Relaxed surfaces of TaReO6 (Pc)

Miller indices refer to the conventional cell with roughly a = 7.6 Å, b = 5.3 Å, c = 5.4 Å, beta = 90.3°. A slab's termination, or an adsorbate's site, needn't be the most stable one. Unless it was free, the lattice is the bulk crystal's, which may come from another functional.

A (110) slab (36 O, 6 Re and 6 Ta atoms), relaxed in r2SCAN with the first 21 atoms held:
48
Lattice="5.4859 0 0 -0.1846 9.1076 0 0 0 28.4034" pbc="T T F"
O 5.196 1.874 11.677
O 2.462 6.816 11.811
O 1.744 0.107 11.929
O 1.035 4.309 12.231
O 3.778 4.324 12.212
O 4.303 8.689 12.636
Ta 5.021 3.285 13.155
Re 2.939 7.815 13.2
O 0.929 6.872 13.864
O 1.03 2.294 14.087
O 3.773 2.277 14.108
O 3.672 6.625 14.196
O 2.269 8.956 14.401
O 5.205 4.643 14.734
Ta 2.278 1.671 15.327
Re 0.196 6.261 15.29
O 5.012 7.739 16.038
O 2.462 3.574 16.172
O 1.56 5.972 16.29
O 1.035 1.067 16.592
O 3.778 1.081 16.573
O 2.726 1.939 7.414
O 5.171 6.828 7.455
O 4.918 3.127 8.48
Re 3.552 2.208 8.858
Ta 5.115 6.389 9.124
O 1.265 1.027 9.509
O 4.117 0.698 9.588
O 3.509 5.627 9.611
O 0.991 5.242 9.666
O 2.623 3.126 10.083
O 5.322 7.873 10.39
Re 0.439 0.455 10.859
Ta 2.32 4.871 11.01
O 4.306 5.446 16.898
Ta 5.059 0.088 17.493
Re 3.077 4.448 17.602
O 3.989 3.294 18.413
O 1.265 3.64 18.397
O 0.538 7.841 18.395
O 3.445 8.456 18.56
O 2.615 5.594 18.951
O 5.441 1.193 19.149
Ta 2.088 7.443 19.33
Re 0.811 2.621 19.767
O 2.234 2.107 20.513
O 5.386 3.478 20.905
O 1.894 7.798 21.008
